Relaxed surfaces of La27RuIr17 (P1)

Miller indices refer to the conventional cell with roughly a = 8.9 Å, b = 8.9 Å, c = 17.4 Å, alpha = 90.0°, beta = 90.0°, gamma = 120.0°. A slab's termination, or an adsorbate's site, needn't be the most stable one. Unless it was free, the lattice is the bulk crystal's, which may come from another functional.

A (01-1) slab (34 Ir, 54 La and 2 Ru atoms, net moment 2.4 μB), relaxed in r2SCAN with the first 36 atoms held:
90
Lattice="8.9143 0 0 4.4338 19.0729 0 0 0 28.5058" pbc="T T F"
La 3.238 4.152 11.818
La 7.688 10.52 11.835
La 12.137 16.861 11.813
Ir 7.306 0.878 11.936
Ir 2.825 7.218 11.942
Ir 7.298 13.596 11.917
La 4.489 0.011 12.121
La 8.926 6.377 12.134
La 4.481 12.724 12.126
La 1.108 0.793 13.032
La 5.552 7.175 13.045
La 10.009 13.508 13.02
La 6.8 3.401 13.516
La 2.348 9.749 13.51
La 6.79 16.102 13.509
Ir 0.992 3.742 13.636
Ru 5.428 10.092 13.6
Ir 9.888 16.461 13.629
Ir 7.995 5.914 14.89
Ir 3.54 12.276 14.87
Ir 7.973 18.633 14.878
La 2.171 6.28 15.006
La 6.63 12.626 14.987
La 11.073 18.997 14.998
La 3.417 2.519 15.489
La 7.897 8.872 15.48
La 12.319 15.235 15.48
La 4.516 9.644 16.324
La 8.952 3.306 16.395
La 8.937 16.011 16.385
Ir 6.133 2.439 16.574
Ir 10.598 8.81 16.565
Ir 6.122 15.148 16.569
La 5.744 5.533 16.715
La 10.191 11.885 16.688
La 5.724 18.241 16.698
La 2.079 3.31 8.032
La 6.524 9.66 8.04
La 10.978 16.022 8.027
Ir 8.289 2.732 8.08
Ir 3.825 9.09 8.103
Ir 8.274 15.453 8.071
La 7.988 5.605 8.502
La 3.518 11.952 8.511
La 7.972 18.321 8.497
La 8.889 0.139 9.207
La 4.424 6.505 9.219
La 8.864 12.847 9.192
La 5.739 2.407 9.593
La 10.192 8.764 9.61
La 5.717 15.12 9.581
Ir 6.121 11.99 9.743
Ir 1.668 5.616 9.76
Ir 10.571 18.34 9.753
Ir 2.734 1.555 10.188
Ir 7.182 7.909 10.189
Ir 11.632 14.276 10.189
La 8.945 3.178 10.814
La 8.928 15.89 10.803
Ir 6.303 4.933 10.949
La 4.501 9.542 10.855
Ir 10.731 11.3 10.948
Ir 6.285 17.642 10.947
Ir 2.698 4.753 17.6
Ir 7.154 11.099 17.554
Ir 11.577 17.455 17.561
La 4.497 0.15 17.704
La 8.968 6.506 17.717
La 4.483 12.848 17.678
Ir 1.803 1.741 18.322
Ir 6.185 8.131 18.261
Ir 10.697 14.47 18.319
Ir 7.327 4.017 18.747
Ir 2.855 10.41 18.721
Ir 7.296 16.767 18.754
La 7.709 0.9 18.919
La 3.275 7.299 18.895
La 7.693 13.613 18.906
La 4.59 3.196 19.337
La 4.548 15.882 19.299
La 9.005 9.52 19.367
La 0.978 4.026 19.98
La 5.432 10.427 19.978
La 9.893 16.776 20.004
Ir 5.16 0.584 20.435
Ru 9.39 7.078 20.371
Ir 5.145 13.292 20.426
La 2.461 0.002 20.493
La 6.988 6.445 20.529
La 11.362 12.722 20.471

A (101) slab (34 Ir, 54 La and 2 Ru atoms, net moment 2.6 μB), relaxed in r2SCAN with the first 36 atoms held:
90
Lattice="8.8949 0 0 -4.4274 19.0629 0 0 0 28.5475" pbc="T T F"
La 5.716 4.143 11.825
La 1.266 10.499 11.824
La -3.182 16.867 11.835
Ru 1.637 0.907 11.939
Ir 1.665 13.587 11.949
Ir 6.11 7.231 11.954
La 4.407 0.051 12.149
La 0.03 6.362 12.133
La 4.48 12.729 12.137
La 7.857 0.77 13.051
La 3.408 7.143 13.051
La -1.035 13.504 13.054
La 2.163 3.37 13.517
La 6.613 9.748 13.531
La 2.162 16.108 13.53
Ir 7.96 3.734 13.653
Ir 3.521 10.094 13.65
Ir -0.928 16.445 13.658
Ir 0.996 5.92 14.898
Ir 5.446 12.281 14.901
Ir 1.004 18.633 14.889
La 6.803 6.271 15.022
La 2.354 12.628 15.022
La -2.099 18.977 15.046
La 5.555 2.5 15.503
La 1.106 8.871 15.499
La -3.344 15.229 15.497
La 0.043 3.292 16.407
La 4.483 9.655 16.418
La 0.044 16.005 16.426
Ir 2.854 2.437 16.618
Ir -1.595 8.797 16.607
Ir 2.845 15.149 16.618
La 3.245 5.514 16.72
La -1.199 11.88 16.73
La 3.251 18.228 16.734
La 2.42 9.655 8.039
La -2.016 16.014 8.037
Ir 0.669 2.736 8.07
La 6.868 3.295 8.051
Ir 5.124 9.084 8.092
Ir 0.686 15.443 8.092
La 0.961 5.583 8.511
La 5.417 11.958 8.511
La 0.978 18.315 8.518
La 0.07 0.139 9.223
La 4.525 6.485 9.21
La 0.08 12.85 9.22
La 3.211 2.405 9.602
La -1.225 8.75 9.605
La 3.227 15.114 9.609
Ir 7.268 5.617 9.769
Ir 2.827 11.971 9.77
Ir -1.625 18.33 9.768
Ir 6.201 1.551 10.204
Ir 1.769 7.908 10.196
Ir -2.671 14.267 10.201
La 0.033 3.147 10.842
La 4.468 9.525 10.826
La 0.021 15.895 10.83
Ir 2.669 4.947 10.962
Ir -1.788 11.284 10.964
Ir 2.661 17.638 10.969
Ir 6.289 4.741 17.582
Ir 1.849 11.09 17.586
Ir -2.582 17.429 17.575
La 4.499 0.121 17.723
La 0.045 6.493 17.73
La 4.492 12.875 17.738
Ir 7.181 1.787 18.331
Ir -1.694 14.464 18.348
Ir 2.738 8.111 18.351
Ir 1.683 4.053 18.793
Ir 6.135 10.415 18.787
Ru 1.798 16.78 18.814
La 1.291 0.907 18.931
La 5.735 7.264 18.943
La 1.275 13.606 18.951
La 4.431 3.17 19.336
La -0.021 9.532 19.342
La 4.3 15.94 19.371
La -0.908 4.057 20.042
La 3.545 10.419 20.041
La -0.904 16.754 20.016
Ir 3.816 0.558 20.433
La 6.539 0.002 20.502
La 2.088 6.364 20.514
Ir -0.617 6.936 20.462
La -2.374 12.736 20.52
Ir 3.815 13.268 20.47

A (-111) slab (34 Ir, 54 La and 2 Ru atoms, net moment 2.6 μB), relaxed in r2SCAN with the first 36 atoms held:
90
Lattice="8.9253 0 0 -4.4194 19.0472 0 0 0 28.5368" pbc="T T F"
La 1.275 5.432 11.842
La 5.742 11.762 11.819
La 1.288 18.117 11.824
Ir 1.649 2.341 11.964
Ir 6.126 8.684 11.959
Ir 1.674 15.034 11.954
La 4.481 3.205 12.141
La 0.026 9.535 12.129
La 4.501 15.902 12.138
La 3.414 8.762 13.046
La 7.856 2.435 13.053
La -1.04 15.115 13.052
La 6.638 6.147 13.529
La 2.179 12.514 13.526
La -2.271 18.87 13.524
Ir -0.933 12.165 13.644
Ir 3.545 18.523 13.646
Ir 3.512 5.817 13.666
Ir 5.426 3.647 14.907
Ir 0.993 9.989 14.871
Ir -3.458 16.334 14.894
La 2.325 3.288 15.021
La -2.102 9.619 15.019
La 2.361 15.981 15.016
La 5.548 0.694 15.489
La 1.103 7.042 15.497
La 5.576 13.376 15.49
La 4.453 6.31 16.432
La 0.039 12.594 16.402
La 4.512 18.957 16.399
Ir 2.835 0.767 16.586
Ir -1.622 7.109 16.584
Ir 2.867 13.458 16.585
La 7.692 4.044 16.72
La 3.25 10.359 16.721
La -1.197 16.735 16.715
Ir 0.63 0.513 8.114
La 2.431 6.267 8.051
Ir 5.106 6.843 8.077
La -2.029 12.619 8.054
Ir 0.675 13.18 8.105
La 2.437 18.983 8.068
La 5.417 3.98 8.502
La 0.948 10.29 8.516
La -3.487 16.685 8.514
La 4.538 9.422 9.217
La 0.079 15.781 9.221
La 0.022 3.125 9.257
La 3.194 0.837 9.608
La -1.235 7.096 9.625
La 3.234 13.517 9.606
Ir 2.827 3.951 9.783
Ir -1.634 10.289 9.774
Ir 2.841 16.653 9.774
Ir 6.231 1.694 10.229
Ir 1.819 8.029 10.225
Ir -2.676 14.374 10.204
La -0.005 0.057 10.835
La 4.491 6.384 10.832
La 0.031 12.735 10.829
Ru 7.17 4.703 10.892
Ir 2.669 10.995 10.957
Ir -1.783 17.347 10.958
Ir 1.815 4.829 17.579
Ir -2.586 11.182 17.575
Ir 1.877 17.516 17.574
La 4.475 3.086 17.713
La 0.044 9.391 17.721
La 4.522 15.751 17.71
Ir 7.182 1.444 18.336
Ir -1.701 14.135 18.335
Ru 2.771 7.758 18.442
Ir 6.133 5.512 18.763
Ir 1.705 11.825 18.75
Ir -2.757 18.2 18.766
La 1.27 2.294 18.931
La 1.315 14.976 18.918
La 5.768 8.646 18.969
La 4.421 0.032 19.313
La -0.053 6.368 19.346
La 4.464 12.699 19.32
La 3.515 5.526 20.037
La -0.86 11.829 20.034
La 3.571 18.183 20.018
Ir 3.821 2.632 20.429
Ir -0.643 8.961 20.441
Ir 3.868 15.302 20.43
La 6.524 3.194 20.493
La 2.13 9.447 20.48
La -2.349 15.878 20.488
